Relaxed surfaces of Ag2PbO2 (C2/c)

Miller indices refer to the conventional cell with roughly a = 8.7 Å, b = 8.7 Å, c = 6.1 Å, beta = 130.9°. A slab's termination, or an adsorbate's site, needn't be the most stable one. Unless it was free, the lattice is the bulk crystal's, which may come from another functional.

A (10-1) slab (16 Ag, 16 O and 8 Pb atoms), relaxed in r2SCAN+rVV10:
40
Lattice="6.5548 0 0 0 8.6841 0 0 0 26.4099" pbc="T T F"
Ag 0.352 1.764 7.029
O 5.607 3.419 7.523
O 2.049 0.593 7.674
Pb 6.414 5.108 8.552
Pb 2.939 7.614 8.628
Ag 4.771 1.984 8.75
Ag 1.95 2.177 9.076
O 4.326 0.231 9.824
O 1.228 3.981 9.93
Ag 3.218 4.439 10.237
Ag 6.343 8.534 10.17
O 5.245 4.805 10.501
O 1.797 8.07 10.559
Pb 3.004 0.944 11.716
Pb 6.329 3.177 11.66
Ag 1.342 6.375 11.712
Ag 4.723 6.472 11.692
O 0.907 4.674 12.871
O 4.155 8.112 12.881
Ag 2.915 4.248 13.206
Ag 6.158 8.59 13.204
O 1.611 0.332 13.539
O 4.919 3.77 13.528
Ag 1.176 2.033 14.698
Ag 4.35 2.13 14.718
Pb 6.069 5.286 14.694
Pb 2.744 7.519 14.75
O 3.828 0.463 15.909
O 0.722 3.728 15.85
Ag 5.856 0.097 16.173
Ag 2.73 4.191 16.239
O 1.291 8.323 16.48
O 4.748 4.573 16.585
Ag 0.568 6.519 17.334
Ag 4.302 6.327 17.66
Pb 6.134 3.272 17.782
Pb 2.659 0.766 17.858
O 0.47 4.935 18.736
O 3.467 7.761 18.886
Ag 2.167 6.106 19.38
